Relaxed point defects in CaB2Ge2O8 (Pnma)

Each is one defect in a periodic cell, named by the atoms that it adds and removes. Nearby atoms may have rearranged, and its site needn't be the most stable one. Unless it was free, the lattice is the bulk crystal's, which may come from another functional.

Ge in place of one O atom (B16Ca8Ge17O63, charge +1, atomic moments summing to 0.7 μB), loosely relaxed in r2SCAN:
104
Lattice="-8.0977 -7.9656 0 8.0977 -7.9656 0 0 -7.9656 9.0074" pbc="T T T"
O 1.572 -11.952 0.511
O -6.526 -7.967 0.51
O 1.524 -7.91 0.516
O -2.656 -5.976 0.518
O 5.527 -5.977 0.536
O 1.525 -4.042 0.516
Ca -5.052 -5.976 0.592
B -2.064 -7.298 0.696
Ca 2.916 -5.976 0.691
B -2.064 -4.654 0.696
B -1.951 -12.541 0.792
B 6.147 -7.378 0.792
O 4.974 -11.655 1.135
O -3.036 -11.624 1.13
O -3.124 -8.262 1.136
O 5.062 -8.295 1.129
O -0.375 -9.968 1.392
O -0.374 -1.985 1.392
Ge 0.399 -16.376 1.731
O -0.925 -15.208 1.75
Ge 0.397 -11.508 1.732
Ge 0.327 -8.388 1.705
O -0.988 -7.237 1.684
O -0.988 -4.715 1.684
Ge 0.328 -3.565 1.705
O -0.925 -12.678 1.751
O 3.024 -15.187 2.765
O -4.988 -12.655 2.764
O 3.024 -12.696 2.765
Ge 4.386 -11.596 2.793
Ge -3.692 -11.477 2.776
Ge 4.407 -8.442 2.775
Ge -3.712 -8.323 2.794
O 3.109 -7.266 2.763
O 3.69 -10.006 3.086
O -4.409 -9.912 3.087
O -7.141 -11.64 3.347
O 0.956 -8.279 3.347
O 0.93 -16.256 3.392
O 0.93 -11.627 3.392
B 1.984 -15.26 3.789
B -6.069 -12.619 3.755
B 1.984 -12.623 3.788
B 2.029 -7.301 3.754
Ca -0.909 -5.977 3.764
Ca -1.008 -13.943 3.947
O 1.432 -5.977 3.858
O -2.474 -15.987 3.962
O 1.368 -13.942 3.968
O 5.591 -12.117 3.975
O -2.474 -11.896 3.962
O -2.507 -7.803 3.976
O -1.508 -18.051 5.04
O 2.474 -15.927 5.015
O -5.641 -11.999 5.035
O 2.473 -11.957 5.015
O -1.508 -9.834 5.043
O 2.457 -7.921 5.034
Ca 0.953 -9.967 5.149
Ca 0.953 -17.918 5.15
B -2.06 -16.715 5.202
B 6.054 -11.434 5.223
B -2.06 -11.17 5.203
B -2.045 -8.486 5.225
O -0.968 -15.765 5.63
O 7.235 -12.305 5.61
O -0.969 -12.12 5.63
O -0.864 -7.613 5.611
O -3.635 -13.942 5.997
O -3.149 -16.771 6.17
O 4.996 -16.339 6.238
Ge -4.393 -15.526 6.215
Ge 3.576 -15.213 6.199
Ge 3.576 -12.671 6.198
Ge -4.393 -12.359 6.216
O 4.997 -11.547 6.236
O -3.15 -11.113 6.17
Ge -0.183 -20.412 7.243
Ge -0.181 -7.474 7.242
O 0.999 -19.132 7.295
O 0.979 -16.639 7.284
Ge -0.384 -15.542 7.276
Ge -0.384 -12.342 7.276
O 0.98 -11.245 7.284
O 1 -8.754 7.294
O -7.334 -13.942 7.491
O 0.31 -13.942 7.476
Ge 5.675 -13.944 7.593
O -4.943 -15.72 7.879
O 3.091 -15.578 7.885
O 3.092 -12.306 7.884
O -4.943 -12.164 7.881
B 2.057 -19.19 8.302
Ca -3.127 -17.923 8.319
Ca 4.969 -17.93 8.32
B -6.039 -16.66 8.301
B 2.022 -16.557 8.29
B 2.023 -11.327 8.289
O -1.491 -19.996 8.461
O -5.478 -17.981 8.523
O 2.619 -17.869 8.524
O -1.621 -15.951 8.45
O 6.606 -15.852 8.459
O -1.62 -11.933 8.45

Ge in place of one O atom (B16Ca8Ge17O63, charge -1, atomic moments summing to 0.5 μB), loosely relaxed in r2SCAN:
104
Lattice="-8.0977 -7.9656 0 8.0977 -7.9656 0 0 -7.9656 9.0074" pbc="T T T"
O 1.544 -7.96 0.511
O -2.622 -5.976 0.489
Ca 3.038 -5.975 0.524
O 5.448 -5.976 0.519
O 1.545 -3.99 0.512
O 1.562 -12.046 0.568
O -6.536 -7.871 0.569
B -2.052 -12.619 0.704
B -2.039 -7.297 0.696
B 6.046 -7.299 0.704
Ca -4.996 -5.975 0.694
B -2.039 -4.655 0.696
O -3.122 -11.665 1.135
O 4.962 -11.676 1.115
O 4.977 -8.253 1.136
O -3.137 -8.242 1.115
O -0.36 -9.976 1.428
O -0.36 -1.975 1.429
Ge 0.343 -16.324 1.732
O -0.993 -15.195 1.703
O -0.993 -12.688 1.704
Ge 0.343 -11.559 1.732
Ge 0.334 -8.387 1.705
O -0.992 -7.236 1.712
O -0.991 -4.717 1.712
Ge 0.333 -3.565 1.705
O 3.1 -15.218 2.844
O -5.077 -12.695 2.769
O 3.101 -12.664 2.845
Ge -3.715 -11.596 2.79
Ge 4.402 -11.489 2.782
Ge -3.696 -8.427 2.782
Ge 4.382 -8.321 2.791
O 3.022 -7.22 2.768
O -4.421 -10.006 3.048
O 3.676 -9.911 3.048
O 0.91 -16.184 3.39
O -7.2 -11.683 3.364
O 0.91 -11.697 3.39
O 0.899 -8.234 3.363
Ca -0.904 -13.941 3.832
B -6.106 -12.619 3.792
B 1.992 -7.298 3.792
Ca -0.941 -5.973 3.824
B 2.038 -15.282 3.855
B 2.038 -12.6 3.855
O 5.677 -11.823 3.937
O -2.422 -8.092 3.936
O -2.539 -15.752 3.984
O -2.538 -12.13 3.983
O 1.414 -5.976 4.037
O 1.487 -13.941 4.07
O -1.44 -17.726 4.92
O -1.44 -10.155 4.917
O -5.639 -11.888 5.014
O 2.46 -8.029 5.014
O 2.46 -16.042 5.051
O 2.459 -11.839 5.051
Ca 0.919 -17.953 5.159
B -2.027 -16.44 5.206
B -2.026 -11.442 5.204
B 6.072 -11.06 5.176
Ca 0.919 -9.927 5.159
B -2.025 -8.856 5.175
O -0.85 -19.891 5.598
O -0.931 -15.507 5.646
O -0.93 -12.374 5.644
O -0.849 -7.99 5.597
O -3.814 -13.941 5.837
O 4.991 -10.955 6.132
O -3.105 -8.961 6.131
Ge 3.762 -15.593 6.194
Ge -4.459 -15.51 6.226
Ge 5.34 -13.942 6.234
Ge -4.459 -12.371 6.225
Ge 3.761 -12.288 6.194
O -3.035 -11.368 6.247
O -3.035 -16.514 6.25
Ge -0.406 -20.326 7.248
Ge -0.407 -7.556 7.248
O 0.965 -19.229 7.346
O 0.943 -16.712 7.299
Ge -0.324 -15.502 7.3
Ge -0.324 -12.379 7.299
O 0.943 -11.169 7.299
O 0.964 -8.652 7.346
O 0.357 -21.906 7.425
O 0.412 -13.941 7.668
O 3.133 -15.811 7.87
O -5.001 -15.604 7.896
O -5 -12.276 7.896
O 3.132 -12.072 7.871
B 2.004 -19.305 8.339
Ca -3.12 -17.913 8.347
Ca 4.978 -17.937 8.347
B 2.022 -16.672 8.301
B -6.094 -16.542 8.339
B 2.022 -11.209 8.301
O -1.584 -19.88 8.48
O -1.545 -15.956 8.487
O 6.513 -15.968 8.479
O -1.545 -11.927 8.487
O 2.577 -17.993 8.565
O -5.521 -17.854 8.564

Ge in place of one O atom (B16Ca8Ge17O63, charge -3, atomic moments summing to 0.6 μB), loosely relaxed in r2SCAN:
104
Lattice="-8.0977 -7.9656 0 8.0977 -7.9656 0 0 -7.9656 9.0074" pbc="T T T"
O -2.69 -5.843 0.323
O 5.721 -5.981 0.387
O -6.567 -7.975 0.484
O 1.662 -3.937 0.505
O 1.62 -11.921 0.561
Ge 1.025 -7.579 0.551
B -2.355 -7.246 0.59
B -1.958 -4.655 0.631
B -1.906 -12.596 0.725
Ca -5.05 -6.085 0.692
Ca 3.369 -5.803 0.664
O -3.575 -8.046 0.83
B 6.177 -7.293 0.765
O -3.174 -11.86 1.094
O 5.174 -11.558 1.122
O 4.994 -8.124 1.196
O -0.345 -2.041 1.49
O -0.885 -4.83 1.629
Ge 0.401 -16.395 1.747
O -0.889 -12.583 1.724
Ge 0.385 -11.253 1.744
Ge 0.402 -3.63 1.689
O -0.903 -15.213 1.811
O -1.67 -7.274 1.926
Ge -0.383 -8.782 1.974
O -1.976 -9.683 2.255
Ge -3.39 -8.455 2.62
O 3.195 -12.695 2.741
O 2.865 -7.406 2.685
Ge 4.504 -11.54 2.751
Ge -3.624 -11.431 2.759
Ge 4.362 -8.333 2.838
O -4.839 -7.301 2.813
O -4.905 -12.719 2.854
O -4.473 -9.917 2.938
O 3.776 -9.977 3.074
O -7.088 -11.695 3.334
O 1.069 -16.289 3.361
O 1.017 -11.761 3.379
O 0.592 -8.233 3.524
B 2.104 -12.672 3.735
B 2.211 -15.321 3.752
B -6.017 -12.662 3.786
B 1.832 -7.378 3.751
O 1.561 -14.005 3.906
Ca -0.813 -13.901 3.941
Ca -1.004 -6.07 3.858
O -2.506 -15.853 4.022
O 5.709 -11.983 3.955
O -2.497 -11.941 4.013
O 1.42 -6 3.988
O -2.707 -7.917 4.228
O 2.445 -8.077 4.946
O -1.407 -17.91 5.003
O 2.558 -15.972 5.045
O 2.584 -11.983 5
Ca 1.023 -17.918 5.128
O -5.614 -11.965 5.054
Ca 0.965 -10.033 5.097
O -1.42 -9.903 5.069
B 6.149 -11.276 5.204
B -2.008 -11.232 5.214
B -2.009 -16.59 5.29
B -2.038 -8.615 5.304
O 7.242 -12.219 5.638
O -0.887 -12.116 5.579
O -0.992 -7.592 5.714
O -0.978 -15.692 5.782
O -3.712 -13.973 5.834
O 4.532 -13.948 6.027
Ge -4.446 -15.542 6.137
O -3.167 -16.736 6.184
Ge 3.804 -15.547 6.186
Ge -4.376 -12.39 6.229
Ge 3.775 -12.382 6.208
O 5.104 -11.244 6.209
O -3.052 -11.239 6.256
O -2.987 -8.734 6.407
O 0.528 -13.91 6.895
O 1.086 -16.733 7.178
Ge -0.23 -12.382 7.19
O 1.065 -11.2 7.248
Ge -0.31 -20.298 7.317
O 1.059 -19.222 7.296
O 0.928 -8.736 7.259
Ge -0.354 -7.551 7.339
Ge -0.246 -15.472 7.482
O 0.321 -21.899 7.679
O -5.138 -15.543 7.747
O 3.186 -15.656 7.851
O -4.96 -12.353 7.892
O 3.197 -12.185 7.86
B 2.162 -16.696 8.166
B -6.085 -16.583 8.229
B 2.107 -19.307 8.322
B 2.1 -11.235 8.253
O 2.781 -17.99 8.382
O -5.428 -17.87 8.404
Ca -3.082 -17.896 8.405
Ca 5.125 -17.913 8.397
O -1.794 -15.921 8.42
O -1.39 -11.927 8.438
O -1.488 -19.766 8.513
O 6.665 -16.064 8.618

Ge in place of one Ca atom (B16Ca7Ge17O64, charge +2), loosely relaxed in r2SCAN:
104
Lattice="-8.0977 -7.9656 0 8.0977 -7.9656 0 0 -7.9656 9.0074" pbc="T T T"
O 1.941 -12.257 0.453
O 1.708 -7.924 0.516
O -3.123 -5.654 0.5
O 1.459 -4.108 0.541
O -6.717 -8.116 0.561
O 5.483 -5.92 0.582
B -1.962 -12.595 0.7
Ca 3.118 -6.009 0.689
B -2.255 -4.443 0.69
B -1.83 -8.023 0.789
B 6.04 -7.243 0.764
O -2.982 -11.586 1.159
O 4.978 -11.329 1.188
O 0.144 -10.118 1.184
O -3.062 -8.489 1.167
O 4.924 -8.179 1.163
O -0.491 -2.05 1.449
O -0.822 -12.712 1.62
O -1.164 -4.802 1.604
Ge 0.61 -11.734 1.673
Ge 0.616 -8.519 1.747
O -0.891 -7.554 1.663
Ge 0.194 -3.655 1.683
Ge 0.222 -16.414 1.836
O -1.04 -15.21 1.8
O 2.979 -15.264 2.691
O -5.054 -12.637 2.728
Ge -3.703 -11.514 2.751
Ge -3.767 -8.371 2.811
Ge 4.39 -8.371 2.84
O 3.22 -12.746 2.943
Ge 4.377 -11.449 2.851
O 3.114 -7.179 2.918
O -4.414 -9.968 3.161
O 3.577 -9.906 3.164
O -7.247 -11.673 3.316
O 1.067 -11.709 3.345
O 1.04 -8.326 3.425
O 0.864 -16.246 3.458
B -6.152 -12.612 3.695
B 2.011 -15.292 3.77
Ca -0.98 -13.968 3.918
B 2.093 -12.689 3.852
O 5.723 -11.773 3.934
O -2.503 -7.874 3.937
B 2.011 -7.242 3.858
O 1.338 -5.956 3.862
Ca -1.058 -5.914 3.859
O -2.482 -15.972 4.038
O 1.447 -13.982 4.012
O -2.519 -11.992 3.971
O -1.369 -9.911 4.857
O 2.557 -15.996 4.985
O -5.683 -11.957 4.981
Ca 0.961 -17.94 5.127
O 2.426 -12 5.13
B -1.955 -11.2 5.132
Ca 1.026 -10.007 5.15
B -1.957 -8.595 5.134
B 6.084 -11.216 5.25
O 2.371 -7.771 5.209
O -1.432 -17.85 5.259
B -2.09 -16.561 5.335
O -0.907 -12.174 5.605
O 7.174 -12.195 5.625
O -0.868 -7.653 5.581
O -1.071 -15.551 5.762
O -3.526 -13.864 5.782
O 4.475 -13.94 5.937
Ge -4.242 -12.275 5.903
O -3.019 -11.076 6.123
Ge 3.77 -15.533 6.161
O 4.977 -11.228 6.202
O -2.96 -8.659 6.182
O -3.236 -16.604 6.317
Ge -4.414 -15.307 6.282
Ge 3.688 -12.411 6.262
Ge -0.351 -20.347 7.264
O 1.042 -16.635 7.283
Ge -0.346 -15.575 7.348
Ge -0.465 -12.378 7.303
O 0.93 -11.313 7.324
O 0.9 -8.761 7.339
Ge -0.381 -7.521 7.271
O 0.99 -19.205 7.366
O 0.399 -21.906 7.54
O -4.848 -12.165 7.642
O 3.219 -15.701 7.832
O 0.152 -13.958 7.773
O 3.126 -12.243 7.937
O -4.991 -14.966 7.965
B 2.124 -19.209 8.185
Ca -3.205 -18.1 8.286
B 2.114 -16.587 8.273
B 1.952 -11.406 8.336
O -1.581 -19.92 8.429
Ca 5.058 -17.745 8.356
O -1.726 -11.852 8.425
O 2.662 -17.949 8.491
B -6.49 -16.919 8.51
O -1.551 -16.26 8.475
O 6.527 -15.872 8.507
O -5.619 -17.987 8.583
Ge -4.755 -13.486 8.905

Ge in place of one Ca atom (B16Ca7Ge17O64, charge +1, atomic moments summing to 0.8 μB), loosely relaxed in r2SCAN:
104
Lattice="-8.0977 -7.9656 0 8.0977 -7.9656 0 0 -7.9656 9.0074" pbc="T T T"
Ge -4.599 -5.894 0.046
O -2.708 -5.961 0.426
O 1.625 -11.917 0.544
O 5.487 -5.957 0.496
O 1.547 -4.036 0.544
O -6.592 -8.128 0.569
O 1.612 -8.007 0.563
B -2.008 -12.61 0.701
B -2.052 -7.404 0.683
B 6.059 -7.273 0.714
Ca 3.096 -6.012 0.666
B -2.057 -4.564 0.692
O -3.093 -11.647 1.114
O 4.96 -11.636 1.126
O -3.132 -8.277 1.127
O 4.956 -8.218 1.123
O -0.359 -9.969 1.444
O -0.432 -2.015 1.463
O -0.989 -7.236 1.639
O -1.002 -15.191 1.732
O -0.955 -12.682 1.702
Ge 0.376 -11.548 1.73
Ge 0.35 -8.389 1.728
O -1.015 -4.734 1.667
Ge 0.321 -3.584 1.721
Ge 0.283 -16.368 1.804
O 3.026 -15.214 2.824
O -5.014 -12.669 2.792
Ge -3.697 -11.509 2.762
Ge 4.371 -11.54 2.802
Ge -3.743 -8.358 2.79
Ge 4.387 -8.393 2.785
O 3.082 -7.225 2.841
O 3.101 -12.715 2.876
O -4.441 -9.95 3.059
O 3.638 -9.958 3.051
O 0.883 -16.219 3.438
O 0.949 -11.666 3.385
O -7.166 -11.648 3.364
O 0.925 -8.236 3.386
B 1.995 -15.255 3.826
B -6.089 -12.613 3.77
B 2.02 -12.64 3.825
B 1.999 -7.265 3.81
Ca -0.99 -13.929 3.875
O 5.66 -11.903 3.947
O -2.463 -7.962 3.942
Ca -1.005 -5.967 3.868
O 1.395 -5.951 3.946
O -2.47 -15.97 3.965
O 1.406 -13.943 4.043
O -2.475 -11.911 3.96
O -5.633 -11.94 5.042
O -1.384 -9.937 5.035
O -1.399 -17.917 5.105
O 2.456 -15.96 5.071
O 2.453 -11.934 5.083
Ca 1.012 -9.968 5.117
O 2.431 -7.897 5.107
Ca 0.995 -17.929 5.153
B -2.026 -16.615 5.229
B 6.095 -11.272 5.224
B -1.997 -11.239 5.198
B -1.998 -8.623 5.196
O -0.95 -12.234 5.63
O 7.176 -12.245 5.633
O -0.916 -7.655 5.623
O -0.984 -15.617 5.658
O -3.573 -13.89 5.71
O 4.431 -13.947 5.925
Ge -4.329 -12.357 6.124
O -3.134 -16.676 6.206
Ge 3.703 -15.519 6.219
Ge -4.34 -15.414 6.17
Ge 3.7 -12.381 6.226
O -3.07 -11.163 6.207
O 5.026 -11.237 6.219
O -3.048 -8.673 6.206
Ge -0.325 -20.343 7.281
O 1.049 -19.242 7.29
O 0.955 -16.698 7.334
Ge -0.355 -15.537 7.293
Ge -0.369 -12.38 7.28
O 0.966 -11.251 7.313
O 0.968 -8.717 7.33
Ge -0.36 -7.533 7.283
O 0.397 -21.917 7.575
O 0.325 -13.955 7.634
O 3.113 -15.654 7.876
O -4.788 -15.233 7.884
O -4.876 -12.37 7.87
O 3.116 -12.274 7.892
B 2.015 -19.219 8.343
Ca -3.07 -17.97 8.346
B 2.05 -16.618 8.3
B 2.023 -11.368 8.301
O 2.678 -17.951 8.436
Ca 5.052 -17.853 8.357
O -1.624 -15.976 8.439
O -1.529 -19.884 8.47
O -5.508 -17.965 8.501
B -6.365 -16.876 8.466
O 6.548 -15.945 8.49
O -1.606 -11.912 8.451

Ge in place of one B atom (B15Ca8Ge17O64, charge +1), loosely relaxed in r2SCAN:
104
Lattice="-8.0977 -7.9656 0 8.0977 -7.9656 0 0 -7.9656 9.0074" pbc="T T T"
O 5.452 -5.971 0.541
O -2.657 -5.905 0.53
O 1.562 -11.926 0.569
O -6.55 -7.965 0.551
O 1.559 -7.97 0.565
Ca -5.034 -6.035 0.568
O 1.587 -3.994 0.57
B -2.046 -12.634 0.74
B 6.041 -7.294 0.729
B -2.078 -7.225 0.707
Ca 3.043 -5.998 0.68
B -1.992 -4.621 0.67
O -3.1 -11.644 1.143
O 5.112 -11.533 1.081
O -3.19 -8.159 1.133
O 4.95 -8.247 1.128
O -0.491 -9.889 1.335
O -0.406 -2.021 1.369
Ge 0.227 -11.461 1.61
Ge 0.304 -16.385 1.708
O -1.004 -15.217 1.747
Ge 0.296 -8.351 1.717
O -1.021 -7.202 1.71
O -0.956 -4.719 1.697
Ge 0.356 -3.563 1.737
O -0.995 -12.698 1.763
O 3.336 -12.75 2.659
Ge 4.579 -11.479 2.734
O -5.018 -12.693 2.809
Ge -3.72 -11.518 2.787
Ge 4.354 -8.405 2.776
Ge -3.734 -8.347 2.798
O 3.042 -7.252 2.8
O 2.972 -15.237 2.869
O 3.681 -10.007 3.056
O -4.424 -9.938 3.063
O 0.848 -11.423 3.286
O 0.908 -16.426 3.364
O -7.157 -11.665 3.392
O 0.881 -8.236 3.376
B 1.917 -15.477 3.829
B -6.077 -12.63 3.81
Ge 2.025 -12.637 3.818
B 1.987 -7.293 3.8
Ca -1.214 -13.982 3.903
Ca -0.955 -5.982 3.852
O -2.532 -15.975 3.982
O 5.659 -11.972 4.016
O -2.514 -11.948 3.991
O -2.512 -7.903 3.982
O 1.414 -5.975 3.991
O 1.201 -14.158 4.054
O -1.471 -9.918 5.011
O 2.446 -7.979 5.043
O -1.411 -17.938 5.056
O 2.398 -16.087 5.073
O -5.605 -11.96 5.058
Ca 0.958 -18.025 5.193
B -2.047 -16.642 5.235
O 2.569 -11.692 5.202
B -2.025 -11.247 5.211
Ca 0.889 -9.825 5.21
B -2.054 -8.6 5.217
B 6.146 -11.299 5.254
O -1.004 -15.646 5.647
O 7.234 -12.253 5.647
O -0.89 -12.182 5.594
O 4.16 -13.928 5.747
O -0.948 -7.662 5.655
O -3.665 -13.961 5.943
O -3.124 -16.727 6.217
Ge -4.411 -15.536 6.22
Ge 3.613 -15.536 6.221
Ge -4.379 -12.376 6.247
O -3.062 -11.217 6.236
O -3.105 -8.648 6.226
O 5.144 -11.278 6.318
Ge 3.767 -12.332 6.351
Ge -0.312 -20.351 7.318
O 1.003 -19.2 7.317
Ge -0.376 -15.513 7.286
Ge -0.306 -12.371 7.254
O 1.02 -11.232 7.32
O 0.943 -8.721 7.331
Ge -0.355 -7.545 7.314
O 0.91 -16.7 7.351
O 0.414 -13.956 7.495
O 0.405 -21.924 7.621
O -5.017 -15.646 7.869
O 3.049 -15.613 7.878
O -4.966 -12.244 7.911
O 3.157 -12.248 7.976
B 2.057 -19.234 8.317
Ca 5.048 -17.896 8.34
B -6.078 -16.618 8.318
B 1.999 -16.61 8.317
B 2.049 -11.275 8.349
Ca -3.04 -17.884 8.43
O -1.533 -11.961 8.424
O -1.498 -19.904 8.537
O -5.458 -17.92 8.514
O 2.641 -17.912 8.48
O -1.632 -15.866 8.465
O 6.515 -15.93 8.494

Ge in place of one B atom (B15Ca8Ge17O64, charge -1), loosely relaxed in r2SCAN:
104
Lattice="-8.0977 -7.9656 0 8.0977 -7.9656 0 0 -7.9656 9.0074" pbc="T T T"
O 1.576 -7.95 0.526
O -6.627 -7.906 0.499
O 5.495 -5.96 0.527
O 1.558 -4.028 0.514
O 1.619 -11.897 0.634
O -2.679 -5.998 0.601
Ca 3.079 -5.965 0.584
B -1.986 -12.624 0.742
B -2.051 -7.308 0.71
B 6.037 -7.302 0.708
Ca -5.081 -5.959 0.739
B -2.08 -4.673 0.788
O -3.085 -8.322 1.13
O 4.912 -8.202 1.075
O -3.075 -11.655 1.158
O 4.984 -11.686 1.244
O -0.416 -2.052 1.257
O -0.371 -9.965 1.431
Ge 0.287 -16.421 1.682
Ge 0.355 -8.39 1.71
O -0.969 -7.248 1.683
O -0.968 -4.751 1.74
Ge 0.337 -3.582 1.704
O -1.041 -15.278 1.758
O -0.955 -12.711 1.763
Ge 0.351 -11.532 1.809
O 3.53 -9.956 2.72
Ge 4.321 -8.408 2.727
O 3.037 -15.324 2.751
O -5.021 -12.68 2.79
Ge -3.694 -11.543 2.8
Ge -3.677 -8.414 2.78
O 3.061 -7.195 2.788
O 3.143 -12.808 2.908
Ge 4.321 -11.518 2.917
O 1.053 -16.677 3.246
O -4.372 -9.977 3.161
O -7.143 -11.639 3.351
O 0.933 -8.237 3.368
O 1.049 -14.346 3.502
O 0.805 -11.587 3.51
B 1.886 -15.516 3.643
Ca -1.205 -13.976 3.847
B -6.094 -12.618 3.779
B 1.998 -7.257 3.78
Ca -1.005 -5.959 3.856
O 1.381 -5.954 3.935
O -2.563 -16.025 3.952
O -2.498 -11.959 4.013
O 5.657 -11.865 4.024
O -2.459 -7.935 3.95
Ge 1.915 -12.884 4.338
O 2.351 -15.91 5.014
O 3.063 -11.031 5.033
O 2.455 -7.897 5.044
O -1.363 -17.892 5.094
O -5.629 -11.983 5.058
O -1.456 -9.932 5.084
Ca 0.993 -18.018 5.192
B -2.051 -16.631 5.229
Ca 1.016 -9.86 5.169
B -2.06 -8.607 5.229
B -2.04 -11.255 5.259
B 6.185 -11.265 5.277
O -1.038 -15.585 5.622
O 7.336 -12.204 5.591
O -0.995 -12.242 5.686
O -0.975 -7.643 5.654
O 4.394 -13.832 5.92
O -3.667 -13.946 5.976
Ge 3.621 -15.403 6.147
O -3.124 -16.718 6.216
Ge -4.409 -15.526 6.245
Ge 3.742 -12.165 6.194
O -3.12 -11.186 6.244
O -3.167 -8.625 6.17
Ge -4.409 -12.373 6.269
O 5.3 -11.322 6.411
Ge -0.333 -20.33 7.301
O 0.905 -16.68 7.304
Ge -0.392 -15.501 7.262
Ge -0.371 -12.358 7.329
O 0.973 -11.228 7.287
O 0.964 -8.694 7.282
Ge -0.358 -7.544 7.299
O 0.997 -19.194 7.361
O 0.376 -21.909 7.6
O 0.34 -13.943 7.602
O 3.023 -15.572 7.802
O -5.008 -15.628 7.899
O -4.975 -12.233 7.936
O 3.153 -12.155 7.877
B -6.096 -16.583 8.314
B 2.007 -16.576 8.266
B 2.033 -11.261 8.302
B 2.049 -19.217 8.355
Ca -3.066 -17.955 8.384
Ca 5.012 -17.961 8.427
O -1.628 -15.913 8.44
O -5.515 -17.896 8.548
O 2.64 -17.883 8.451
O 6.519 -15.949 8.481
O -1.619 -11.976 8.512
O -1.472 -19.891 8.557
